Relaxed structures: Pm-3m K3OI(100) on F-43m ZnSe(110)

5 cells of K3OI(100) on 6 of ZnSe(110), with [02-1] along [001]; the film is strained by +1.8% and −4.0% in the plane and +0.7% along its normal. The learned potential PET-MAD placed the film on the substrate, for up to three pairs of terminations. DFT then relaxed up to 6 Å on each side of the interface, with the rest of the substrate held and the rest of the film rigid, and the same atoms of each slab alone.

The interface (20 I, 60 K, 20 O, 60 Se and 60 Zn atoms), relaxed in r2SCAN+rVV10:
220
Lattice="0 11.2894 0 -11.9743 0 0 0 0 53.76" pbc="T T F"
Se -7.986 4.357 7.183
Se -3.995 4.357 7.183
Se -0.003 4.357 7.183
Se -7.986 10.001 7.183
Se -3.995 10.001 7.183
Se -0.003 10.001 7.183
Zn -9.983 3.236 7.815
Zn -5.992 3.236 7.815
Zn -2 3.236 7.815
Zn -9.983 8.88 7.815
Zn -5.992 8.88 7.815
Zn -2 8.88 7.815
Zn -7.982 5.633 9.252
Zn -3.991 5.633 9.252
Zn 0.001 5.633 9.252
Zn -7.982 11.277 9.252
Zn -3.991 11.277 9.252
Zn 0.001 11.277 9.252
Se -9.979 1.408 9.353
Se -5.988 1.408 9.353
Se -1.996 1.408 9.353
Se -9.979 7.052 9.353
Se -5.988 7.052 9.353
Se -1.996 7.052 9.353
Se -7.982 4.252 11.308
Se -3.991 4.252 11.308
Se 0 4.252 11.308
Se -7.982 9.897 11.308
Se -3.991 9.897 11.308
Se 0 9.897 11.308
Zn -9.977 2.833 11.351
Zn -5.986 2.833 11.351
Zn -1.994 2.833 11.351
Zn -9.977 8.478 11.351
Zn -5.986 8.478 11.351
Zn -1.994 8.478 11.351
Zn -7.983 0 13.321
Zn -3.991 0 13.321
Zn 0 0 13.321
Se -9.979 1.411 13.321
Se -5.987 1.411 13.321
Se -1.996 1.411 13.321
Zn -7.983 5.645 13.321
Zn -3.991 5.645 13.321
Zn 0 5.645 13.321
Se -9.979 7.056 13.321
Se -5.987 7.056 13.321
Se -1.996 7.056 13.321
Zn -9.979 2.822 15.317
Zn -5.987 2.822 15.317
Zn -1.996 2.822 15.317
Se -7.983 4.234 15.317
Se -3.991 4.234 15.317
Se 0 4.234 15.317
Zn -9.979 8.467 15.317
Zn -5.987 8.467 15.317
Zn -1.996 8.467 15.317
Se -7.983 9.878 15.317
Se -3.991 9.878 15.317
Se 0 9.878 15.317
Zn -7.983 0 17.312
Zn -3.991 0 17.312
Zn 0 0 17.312
Se -9.979 1.411 17.312
Se -5.987 1.411 17.312
Se -1.996 1.411 17.312
Zn -7.983 5.645 17.312
Zn -3.991 5.645 17.312
Zn 0 5.645 17.312
Se -9.979 7.056 17.312
Se -5.987 7.056 17.312
Se -1.996 7.056 17.312
Zn -9.979 2.822 19.308
Zn -5.987 2.822 19.308
Zn -1.996 2.822 19.308
Se -7.983 4.234 19.308
Se -3.991 4.234 19.308
Se 0 4.234 19.308
Zn -9.979 8.467 19.308
Zn -5.987 8.467 19.308
Zn -1.996 8.467 19.308
Se -7.983 9.878 19.308
Se -3.991 9.878 19.308
Se 0 9.878 19.308
Zn -4.008 0.042 21.246
Zn -0.018 0.034 21.244
Zn -7.988 0.026 21.332
Se -9.999 1.428 21.329
Se -2.013 1.446 21.293
Se -5.99 1.455 21.336
Zn -11.936 5.64 21.294
Zn -7.976 5.627 21.276
Se -5.969 7.022 21.263
Se -1.998 7.015 21.279
Se -9.946 7.074 21.314
Zn -3.985 5.564 21.396
Se -7.995 4.109 23.236
Zn -6.06 8.489 23.192
Se -0.045 9.791 23.16
Se -4.034 9.902 23.246
Zn -2.061 2.911 23.279
Se -11.938 4.206 23.297
Zn -2.101 8.421 23.261
Zn -9.909 8.557 23.287
Zn -5.864 2.858 23.374
Se -7.948 9.984 23.396
Zn -9.958 2.668 23.487
Se -3.984 4.371 23.527
Zn -8.162 6.049 24.545
Zn -11.881 0.372 24.586
Zn -3.918 0.503 24.7
Zn -0.149 6.11 24.719
Se -6.204 7.173 25.193
Se -1.863 1.518 25.278
Se -10.075 7.178 25.313
Se -9.871 1.207 25.427
Se -2.114 7.246 25.359
Se -5.891 1.577 25.467
Zn -7.487 10.9 25.696
Zn -4.201 5.981 25.909
O -7.292 10.349 27.437
K -7.126 4.512 27.462
K -1.261 10.173 27.53
K -3.381 3.192 27.604
O -4.449 5.643 27.711
K -9.831 9.394 27.703
K -11.742 2.424 27.949
K -6.045 8.133 28.077
K -4.65 0.127 28.188
K -8.3 1.476 28.225
K -10.6 5.937 28.259
O -2.34 1.051 28.39
O -9.387 3.704 28.359
K -2.094 6.926 28.456
O -11.9 8.176 28.453
I -5.855 2.368 30.749
I -10.491 0.229 30.819
K -2.11 1.211 30.831
K -4.649 5.669 30.767
I -8.119 7.014 30.757
I -3.706 9.118 30.765
K -9.408 3.661 30.855
I -1.065 4.653 30.858
K -11.765 8.247 30.891
K -7.13 10.352 30.951
K -4.642 0.154 33.47
K -8.254 1.284 33.469
O -2.248 1.291 33.47
K -11.827 2.412 33.47
O -9.433 3.549 33.47
K -3.464 3.542 33.469
K -7.037 4.67 33.47
K -10.649 5.799 33.469
O -4.643 5.807 33.47
K -2.247 6.928 33.47
O -11.828 8.065 33.47
K -5.859 8.057 33.469
K -9.432 9.186 33.47
O -7.038 10.323 33.47
K -1.069 10.315 33.469
I -10.63 0.157 36.12
K -2.253 1.288 36.117
I -5.84 2.415 36.12
K -9.437 3.546 36.117
I -1.051 4.673 36.12
K -4.648 5.804 36.117
I -8.235 6.931 36.12
K -11.832 8.062 36.117
I -3.446 9.189 36.12
K -7.043 10.32 36.117
K -4.642 0.154 38.765
K -8.254 1.284 38.764
O -2.248 1.291 38.765
K -11.827 2.412 38.765
O -9.433 3.549 38.765
K -3.464 3.542 38.764
K -7.037 4.67 38.765
K -10.649 5.799 38.764
O -4.643 5.807 38.765
K -2.247 6.928 38.765
O -11.828 8.065 38.765
K -5.859 8.057 38.764
K -9.432 9.186 38.765
O -7.038 10.323 38.765
K -1.069 10.315 38.764
I -10.63 0.157 41.415
K -2.253 1.288 41.412
I -5.84 2.415 41.415
K -9.437 3.546 41.412
I -1.051 4.673 41.415
K -4.648 5.804 41.412
I -8.235 6.931 41.415
K -11.832 8.062 41.412
I -3.446 9.189 41.415
K -7.043 10.32 41.412
K -4.643 0.152 44.026
K -8.238 1.287 44.025
K -11.828 2.41 44.026
K -3.448 3.545 44.025
K -7.038 4.668 44.026
K -10.632 5.803 44.025
K -2.248 6.926 44.026
K -5.843 8.061 44.025
K -9.433 9.184 44.026
K -1.053 10.319 44.025
O -2.25 1.287 44.083
O -9.435 3.545 44.083
O -4.645 5.803 44.083
O -11.829 8.061 44.083
O -7.04 10.319 44.083
I -10.634 0.152 46.553
K -2.253 1.281 46.624
I -5.845 2.41 46.553
K -9.437 3.539 46.624
I -1.055 4.668 46.553
K -4.648 5.797 46.624
I -8.239 6.926 46.553
K -11.832 8.055 46.624
I -3.45 9.184 46.553
K -7.043 10.313 46.624

The strained slab of Pm-3m K3OI(100) alone (20 I, 60 K and 20 O atoms), relaxed in r2SCAN+rVV10:
100
Lattice="0 11.2894 0 -11.9743 0 0 0 0 32" pbc="T T F"
K -8.26 1.294 6.747
K -3.483 3.554 6.724
K -10.664 5.815 6.742
K -5.861 8.077 6.701
K -1.072 10.337 6.708
K -11.834 2.432 6.845
K -7.051 4.695 6.835
K -4.655 0.175 6.85
O -2.264 1.306 6.938
O -9.443 3.563 6.936
O -4.657 5.821 6.934
K -2.256 6.944 6.852
O -11.846 8.079 6.94
K -9.445 9.198 6.855
O -7.053 10.33 6.941
I -10.643 0.175 9.457
K -2.264 1.305 9.525
I -5.855 2.432 9.452
K -9.446 3.558 9.526
I -1.062 4.689 9.458
K -4.661 5.817 9.521
I -8.248 6.944 9.457
K -11.852 8.088 9.528
I -3.454 9.207 9.451
K -7.049 10.326 9.527
K -4.65 0.171 12.145
K -8.262 1.301 12.144
O -2.257 1.308 12.145
K -11.835 2.429 12.145
O -9.441 3.566 12.145
K -3.472 3.559 12.144
K -7.045 4.687 12.145
K -10.657 5.816 12.144
O -4.652 5.824 12.145
K -2.256 6.945 12.145
O -11.836 8.082 12.145
K -5.867 8.074 12.144
K -9.44 9.203 12.145
O -7.046 10.34 12.145
K -1.077 10.332 12.144
I -10.638 0.174 14.794
K -2.261 1.305 14.792
I -5.848 2.432 14.794
K -9.446 3.563 14.792
I -1.059 4.69 14.794
K -4.656 5.821 14.792
I -8.243 6.948 14.794
K -11.841 8.079 14.792
I -3.454 9.206 14.794
K -7.051 10.337 14.792
K -4.65 0.171 17.44
K -8.262 1.301 17.439
O -2.257 1.308 17.439
K -11.835 2.429 17.44
O -9.441 3.566 17.439
K -3.472 3.559 17.439
K -7.045 4.687 17.44
K -10.657 5.816 17.439
O -4.652 5.824 17.439
K -2.256 6.945 17.44
O -11.836 8.082 17.439
K -5.867 8.074 17.439
K -9.44 9.203 17.44
O -7.046 10.34 17.439
K -1.077 10.332 17.439
I -10.638 0.174 20.089
K -2.261 1.305 20.087
I -5.848 2.432 20.089
K -9.446 3.563 20.087
I -1.059 4.69 20.089
K -4.656 5.821 20.087
I -8.243 6.948 20.089
K -11.841 8.079 20.087
I -3.454 9.206 20.089
K -7.051 10.337 20.087
K -4.651 0.169 22.7
K -8.246 1.304 22.7
K -11.836 2.427 22.7
K -3.456 3.562 22.7
K -7.046 4.685 22.7
K -10.641 5.82 22.7
K -2.256 6.943 22.7
K -5.851 8.078 22.7
K -9.441 9.201 22.7
K -1.061 10.336 22.7
O -2.258 1.304 22.758
O -9.443 3.562 22.758
O -4.653 5.82 22.758
O -11.838 8.078 22.758
O -7.048 10.336 22.758
I -10.642 0.169 25.228
I -5.853 2.427 25.228
I -1.063 4.685 25.228
I -8.248 6.943 25.228
I -3.458 9.201 25.228
K -2.261 1.298 25.299
K -9.446 3.556 25.299
K -4.656 5.814 25.299
K -11.84 8.072 25.299
K -7.051 10.33 25.299

The interface (20 I, 60 K, 20 O, 60 Se and 60 Zn atoms), relaxed in r2SCAN+rVV10:
220
Lattice="0 11.2894 0 -11.9743 0 0 0 0 53.76" pbc="T T F"
Se -7.986 4.357 6.877
Se -3.995 4.357 6.877
Se -0.003 4.357 6.877
Se -7.986 10.001 6.877
Se -3.995 10.001 6.877
Se -0.003 10.001 6.877
Zn -9.983 3.236 7.51
Zn -5.992 3.236 7.51
Zn -2 3.236 7.51
Zn -9.983 8.88 7.51
Zn -5.992 8.88 7.51
Zn -2 8.88 7.51
Zn -7.982 5.633 8.946
Zn -3.991 5.633 8.946
Zn 0.001 5.633 8.946
Zn -7.982 11.277 8.946
Zn -3.991 11.277 8.946
Zn 0.001 11.277 8.946
Se -9.979 1.408 9.047
Se -5.988 1.408 9.047
Se -1.996 1.408 9.047
Se -9.979 7.052 9.047
Se -5.988 7.052 9.047
Se -1.996 7.052 9.047
Zn -9.977 2.833 11.046
Zn -5.986 2.833 11.046
Zn -1.994 2.833 11.046
Se -7.982 4.252 11.002
Se -3.991 4.252 11.002
Se 0 4.252 11.002
Zn -9.977 8.478 11.046
Zn -5.986 8.478 11.046
Zn -1.994 8.478 11.046
Se -7.982 9.897 11.002
Se -3.991 9.897 11.002
Se 0 9.897 11.002
Zn -7.983 0 13.015
Zn -3.991 0 13.015
Zn 0 0 13.015
Se -9.979 1.411 13.015
Se -5.987 1.411 13.015
Se -1.996 1.411 13.015
Zn -7.983 5.645 13.015
Zn -3.991 5.645 13.015
Zn 0 5.645 13.015
Se -9.979 7.056 13.015
Se -5.987 7.056 13.015
Se -1.996 7.056 13.015
Zn -9.979 2.822 15.011
Zn -5.987 2.822 15.011
Zn -1.996 2.822 15.011
Se -7.983 4.234 15.011
Se -3.991 4.234 15.011
Se 0 4.234 15.011
Zn -9.979 8.467 15.011
Zn -5.987 8.467 15.011
Zn -1.996 8.467 15.011
Se -7.983 9.878 15.011
Se -3.991 9.878 15.011
Se 0 9.878 15.011
Zn -7.983 0 17.007
Zn -3.991 0 17.007
Zn 0 0 17.007
Se -9.979 1.411 17.007
Se -5.987 1.411 17.007
Se -1.996 1.411 17.007
Zn -7.983 5.645 17.007
Zn -3.991 5.645 17.007
Zn 0 5.645 17.007
Se -9.979 7.056 17.007
Se -5.987 7.056 17.007
Se -1.996 7.056 17.007
Zn -9.979 2.822 19.003
Zn -5.987 2.822 19.003
Zn -1.996 2.822 19.003
Se -7.983 4.234 19.003
Se -3.991 4.234 19.003
Se 0 4.234 19.003
Zn -9.979 8.467 19.003
Zn -5.987 8.467 19.003
Zn -1.996 8.467 19.003
Se -7.983 9.878 19.003
Se -3.991 9.878 19.003
Se 0 9.878 19.003
Zn -7.98 0.008 20.97
Zn -3.996 0.013 20.966
Zn -0.005 0.015 20.985
Se -9.975 1.427 21.013
Se -5.989 1.432 21.009
Se -2.003 1.431 21.023
Zn -11.971 5.653 20.969
Zn -7.974 5.66 20.971
Zn -3.975 5.663 20.971
Se -9.977 7.072 21.007
Se -5.979 7.074 21.021
Se -1.979 7.083 21.023
Se -3.989 9.836 22.938
Se -11.973 4.207 22.958
Se -7.965 4.248 22.977
Se -3.974 4.241 22.976
Zn -10.017 8.456 23.047
Se -11.967 9.928 23.019
Se -7.99 9.858 22.967
Zn -9.951 2.818 23.052
Zn -5.966 2.816 23.056
Zn -1.993 2.792 23.09
Zn -5.995 8.437 23.087
Zn -1.963 8.471 23.078
Zn -3.953 0.341 24.487
Zn -7.936 0.43 24.456
Zn -0.042 6.026 24.49
Zn -8.028 6.057 24.548
Zn -4.002 6.061 24.523
Zn -11.909 0.374 24.701
Se -5.926 1.509 25.095
Se -9.899 1.584 25.135
Se -10.041 7.194 25.11
Se -2.005 7.194 25.14
Se -1.987 1.505 25.154
Se -6.014 7.166 25.177
I -1.74 4.547 28.339
K -0.526 7.899 28.322
I -11.399 11.225 28.295
K -3.035 1.225 28.395
K -10.098 3.375 28.364
K -5.358 5.703 28.416
I -4.148 9.15 28.352
K -7.709 10.176 28.39
I -6.593 2.341 28.648
I -8.832 6.743 28.594
O -2.947 1.171 30.94
K -0.56 2.277 30.908
O -10.155 3.395 30.924
K -11.344 5.658 30.927
O -5.315 5.699 30.947
K -2.932 6.827 30.901
O -0.547 7.933 30.901
K -10.137 9.049 30.941
O -7.744 10.189 30.919
K -1.762 10.189 30.893
K -5.34 0.034 30.973
K -8.974 1.137 30.96
K -4.123 3.444 30.98
K -7.74 4.548 31.035
K -6.5 7.957 30.971
I -11.325 0.032 33.582
K -2.948 1.163 33.579
I -6.535 2.29 33.582
K -10.133 3.421 33.579
I -1.746 4.548 33.582
K -5.343 5.679 33.579
I -8.93 6.806 33.582
K -0.553 7.937 33.579
I -4.141 9.064 33.582
K -7.738 10.195 33.579
K -5.337 0.029 36.227
K -8.949 1.159 36.227
O -2.944 1.166 36.227
K -0.548 2.287 36.227
O -10.128 3.424 36.227
K -4.159 3.416 36.227
K -7.732 4.545 36.227
K -11.344 5.674 36.227
O -5.338 5.682 36.227
K -2.943 6.803 36.227
K -6.554 7.932 36.227
O -0.549 7.94 36.227
K -10.127 9.061 36.227
O -7.733 10.198 36.227
K -1.764 10.19 36.227
I -11.325 0.032 38.877
K -2.948 1.163 38.874
I -6.535 2.29 38.877
K -10.133 3.421 38.874
I -1.746 4.548 38.877
K -5.343 5.679 38.874
I -8.93 6.806 38.877
K -0.553 7.937 38.874
I -4.141 9.064 38.877
K -7.738 10.195 38.874
K -5.337 0.029 41.522
K -8.949 1.159 41.521
O -2.944 1.166 41.522
K -0.548 2.287 41.522
O -10.128 3.424 41.522
K -4.159 3.416 41.521
K -7.732 4.545 41.522
K -11.344 5.674 41.521
O -5.338 5.682 41.522
K -2.943 6.803 41.522
K -6.554 7.932 41.521
O -0.549 7.94 41.522
K -10.127 9.061 41.522
O -7.733 10.198 41.522
K -1.764 10.19 41.521
K -2.953 1.161 44.143
K -10.137 3.419 44.143
K -5.347 5.677 44.143
K -0.558 7.935 44.143
K -7.742 10.193 44.143
I -11.324 0.029 44.223
I -6.534 2.287 44.223
I -1.745 4.544 44.223
I -8.929 6.802 44.223
I -4.139 9.06 44.223
O -2.95 1.156 46.731
O -10.135 3.414 46.731
O -5.345 5.672 46.731
O -0.555 7.93 46.731
O -7.74 10.188 46.731
K -5.338 0.026 46.866
K -8.947 1.156 46.902
K -0.548 2.284 46.866
K -4.157 3.414 46.902
K -7.732 4.542 46.866
K -11.342 5.672 46.902
K -2.943 6.8 46.866
K -6.552 7.929 46.902
K -10.127 9.057 46.866
K -1.762 10.187 46.902

The strained slab of Pm-3m K3OI(100) alone (20 I, 60 K and 20 O atoms), relaxed in r2SCAN+rVV10:
100
Lattice="0 11.2894 0 -11.9743 0 0 0 0 32" pbc="T T F"
I -11.317 0.04 6.762
K -2.933 1.169 6.758
I -6.527 2.297 6.762
K -10.118 3.427 6.758
I -1.737 4.555 6.762
K -5.328 5.684 6.758
I -8.922 6.813 6.762
K -0.538 7.942 6.758
I -4.132 9.071 6.762
K -7.723 10.2 6.758
K -5.327 0.04 9.313
K -8.927 1.167 9.324
O -2.933 1.17 9.284
K -0.538 2.297 9.313
O -10.118 3.428 9.284
K -4.138 3.425 9.324
K -7.722 4.555 9.313
K -11.322 5.683 9.324
O -5.328 5.686 9.284
K -2.933 6.813 9.313
K -6.532 7.941 9.324
O -0.538 7.944 9.284
K -10.117 9.071 9.313
O -7.723 10.202 9.284
K -1.743 10.198 9.324
I -11.313 0.042 11.94
K -2.936 1.173 11.937
I -6.523 2.3 11.94
K -10.12 3.431 11.937
I -1.734 4.558 11.94
K -5.331 5.689 11.937
I -8.918 6.816 11.94
K -0.541 7.947 11.937
I -4.128 9.074 11.94
K -7.726 10.205 11.937
K -5.325 0.039 14.585
K -8.937 1.169 14.584
O -2.931 1.176 14.585
K -0.535 2.297 14.585
O -10.116 3.434 14.585
K -4.147 3.426 14.584
K -7.72 4.555 14.585
K -11.332 5.684 14.584
O -5.326 5.692 14.585
K -2.93 6.813 14.585
K -6.542 7.942 14.584
O -0.536 7.95 14.585
K -10.115 9.071 14.585
O -7.721 10.208 14.585
K -1.752 10.2 14.584
I -11.313 0.042 17.234
K -2.936 1.173 17.232
I -6.523 2.3 17.234
K -10.12 3.431 17.232
I -1.734 4.558 17.234
K -5.331 5.689 17.232
I -8.918 6.816 17.234
K -0.541 7.947 17.232
I -4.128 9.074 17.234
K -7.726 10.205 17.232
K -5.325 0.039 19.88
K -8.937 1.169 19.879
O -2.931 1.176 19.879
K -0.535 2.297 19.88
O -10.116 3.434 19.879
K -4.147 3.426 19.879
K -7.72 4.555 19.88
K -11.332 5.684 19.879
O -5.326 5.692 19.879
K -2.93 6.813 19.88
K -6.542 7.942 19.879
O -0.536 7.95 19.879
K -10.115 9.071 19.88
O -7.721 10.208 19.879
K -1.752 10.2 19.879
K -2.94 1.171 22.501
K -10.125 3.429 22.501
K -5.335 5.687 22.501
K -0.545 7.945 22.501
K -7.73 10.203 22.501
I -11.312 0.039 22.58
I -6.522 2.296 22.58
I -1.732 4.554 22.58
I -8.917 6.812 22.58
I -4.127 9.07 22.58
O -2.938 1.166 25.088
O -10.122 3.424 25.088
O -5.333 5.682 25.088
O -0.543 7.94 25.088
O -7.727 10.198 25.088
K -5.325 0.036 25.224
K -0.536 2.294 25.224
K -7.72 4.552 25.224
K -2.93 6.81 25.224
K -10.115 9.068 25.224
K -8.934 1.166 25.26
K -4.145 3.424 25.26
K -11.329 5.681 25.26
K -6.54 7.939 25.26
K -1.75 10.197 25.26
